Relaxed structures from a DFT study of F on O's site next to a vacancy of O in Al2O3 (R-3c)

They can include metastable forms, forms that only their symmetry keeps from distorting, and reference structures, such as a clean host or a free molecule. Many lattices were held, and may come from another functional. Learned potentials proposed many of the starting structures, and made any amorphous part.

A supercell with the defect (76 Al, 1 F and 112 O atoms, net moment 1 μB), relaxed in HSE06:
189
Lattice="4.7596 10.9917 -4.3321 7.1393 -9.6178 -4.3321 -11.8989 -1.374 -4.3321" pbc="T T T"
F 0.76 1.262 -11.638
Al -0.092 -0.131 -10.944
Al 0.007 -2.795 -10.585
Al 2.431 1.321 -10.594
Al -2.392 1.371 -10.577
O -3.109 -5.381 -9.757
O 1.644 2.823 -9.773
O -3.11 2.864 -9.751
O -0.924 4.112 -9.751
O -0.924 -4.137 -9.744
O -3.113 -2.866 -9.744
O 1.653 -2.868 -9.741
O -0.744 -1.322 -9.706
O 4.047 -1.277 -9.713
O -3.306 -0.009 -9.739
O 1.437 -0.025 -9.699
O 6.22 -0.002 -9.747
O -0.771 1.222 -9.693
O 4.048 1.265 -9.73
O -3.109 5.392 -9.749
Al -4.75 -5.482 -8.907
Al 0.008 -5.506 -8.904
Al -2.399 -1.39 -8.881
Al 2.386 -1.385 -8.893
Al 7.14 -1.372 -8.907
Al -0.002 2.729 -8.908
Al 4.766 2.749 -8.902
Al -4.758 2.757 -8.907
Al -2.399 6.885 -8.9
Al -4.799 -8.213 -8.47
Al -2.377 -4.132 -8.422
Al 2.379 -4.128 -8.424
Al -4.758 0.003 -8.424
Al 0.005 -0.009 -8.365
Al 4.763 -0.004 -8.417
Al 9.516 -0.009 -8.425
Al -2.374 4.126 -8.423
Al 2.381 4.116 -8.436
Al -4.757 8.345 -8.401
O -6.404 -8.364 -7.579
O -1.714 -8.365 -7.628
O -4.047 -6.75 -7.586
O 0.719 -6.772 -7.581
O -6.221 -5.501 -7.588
O -1.462 -5.507 -7.583
O 3.302 -5.501 -7.583
O -4.034 -4.233 -7.581
O 0.726 -4.244 -7.579
O 5.489 -4.233 -7.586
O -6.416 -2.634 -7.581
O -1.659 -2.649 -7.567
O 3.105 -2.645 -7.572
O 7.868 -2.634 -7.588
O -3.841 -1.376 -7.576
O 0.92 -1.389 -7.554
O 5.687 -1.375 -7.574
O 10.443 -1.379 -7.576
O -6.403 -0.112 -7.59
O -1.654 -0.127 -7.558
O 3.109 -0.119 -7.574
O 7.868 -0.114 -7.581
O -4.026 1.488 -7.584
O 0.729 1.485 -7.57
O 5.494 1.486 -7.579
O 10.238 1.468 -7.558
O -1.457 2.746 -7.579
O 3.304 2.749 -7.588
O 8.064 2.748 -7.579
O -6.202 2.76 -7.595
O -4.022 4.015 -7.582
O 0.73 4.004 -7.596
O 5.492 4.012 -7.588
O -6.404 5.61 -7.581
O -1.651 5.611 -7.585
O 3.111 5.609 -7.592
O -3.84 6.887 -7.584
O 0.924 6.871 -7.59
O -6.425 8.137 -7.564
O -1.647 8.131 -7.578
O -4.038 9.701 -7.468
Al -2.396 -6.887 -6.753
Al -7.121 1.387 -6.762
Al 0.004 5.496 -6.754
Al -7.145 -6.867 -6.737
Al 2.372 -6.873 -6.741
Al -0.004 -2.763 -6.728
Al -4.768 -2.748 -6.737
Al 4.759 -2.749 -6.738
Al 9.514 -2.75 -6.741
Al -2.381 1.373 -6.735
Al 2.387 1.373 -6.746
Al 7.139 1.369 -6.737
Al -4.745 5.505 -6.746
Al 4.763 5.5 -6.746
Al -2.381 9.607 -6.733
Al 2.375 -9.62 -6.26
Al -4.768 -5.495 -6.256
Al -0.009 -5.507 -6.26
Al 4.755 -5.498 -6.27
Al -7.146 -1.358 -6.258
Al 7.138 -1.376 -6.259
Al -9.507 2.75 -6.301
Al 0 2.749 -6.262
Al 4.765 2.749 -6.262
Al -4.755 2.752 -6.258
Al -2.379 6.873 -6.258
Al 2.386 6.876 -6.264
Al 7.137 6.894 -6.252
Al -2.382 -1.379 -6.243
Al 2.378 -1.379 -6.248
O -7.877 0.147 -5.454
O 4.025 -9.734 -5.412
O 1.656 -8.132 -5.415
O 6.372 -8.132 -5.438
O -0.93 -6.885 -5.425
O 3.839 -6.865 -5.413
O -3.113 -5.62 -5.42
O 1.647 -5.61 -5.417
O 6.445 -5.608 -5.442
O -5.499 -4.008 -5.418
O -0.73 -4.017 -5.414
O 4.034 -4.016 -5.414
O -3.308 -2.751 -5.412
O 1.456 -2.752 -5.404
O -8.07 -2.715 -5.407
O 6.216 -2.749 -5.416
O -5.494 -1.482 -5.415
O -0.73 -1.492 -5.404
O 4.03 -1.49 -5.412
O -10.255 -1.399 -5.409
O -3.109 0.112 -5.41
O 1.651 0.113 -5.412
O 6.412 0.11 -5.416
O -5.674 1.373 -5.423
O -0.92 1.375 -5.412
O 3.844 1.366 -5.435
O -3.106 2.635 -5.416
O 1.655 2.638 -5.434
O 6.415 2.64 -5.418
O -7.835 2.651 -5.439
O -5.48 4.235 -5.415
O -0.729 4.238 -5.429
O 4.042 4.25 -5.44
O -3.298 5.497 -5.418
O 1.462 5.502 -5.438
O 6.223 5.51 -5.418
O -0.724 6.76 -5.42
O 4.038 6.769 -5.418
O 1.653 8.356 -5.417
O 6.41 8.396 -5.413
O 3.835 9.624 -5.41
Al -9.667 0.396 -4.97
Al 4.744 -8.251 -4.571
Al -2.382 -4.128 -4.576
Al 2.38 -4.125 -4.569
Al -4.764 0.004 -4.574
Al 0.001 -0.001 -4.57
Al 4.763 -0.001 -4.575
Al -2.377 4.124 -4.583
Al 2.389 4.128 -4.606
Al 4.769 8.258 -4.569
Al 2.381 -6.866 -4.094
Al -4.763 -2.747 -4.093
Al 0.002 -2.743 -4.084
Al 4.756 -2.747 -4.089
Al -7.163 1.357 -4.102
Al -2.382 1.374 -4.091
Al 2.393 1.384 -4.115
Al -0.003 5.51 -4.114
Al 4.764 5.505 -4.103
O 3.108 -5.38 -3.251
O -6.226 -0.001 -3.254
O -1.455 0.003 -3.251
O 3.302 0.012 -3.254
O -1.649 2.867 -3.259
O 3.165 2.875 -3.34
O 0.924 4.136 -3.301
O 3.111 5.393 -3.265
O 0.925 -4.115 -3.246
O -1.651 -2.857 -3.248
O 3.107 -2.85 -3.242
O -4.033 -1.26 -3.25
O 0.728 -1.248 -3.243
O -4.031 1.262 -3.247
O 0.742 1.283 -3.248
Al 0.013 2.776 -2.451
Al -2.381 -1.371 -2.407
Al 2.379 -1.353 -2.395
Al -0.007 0.01 -1.918
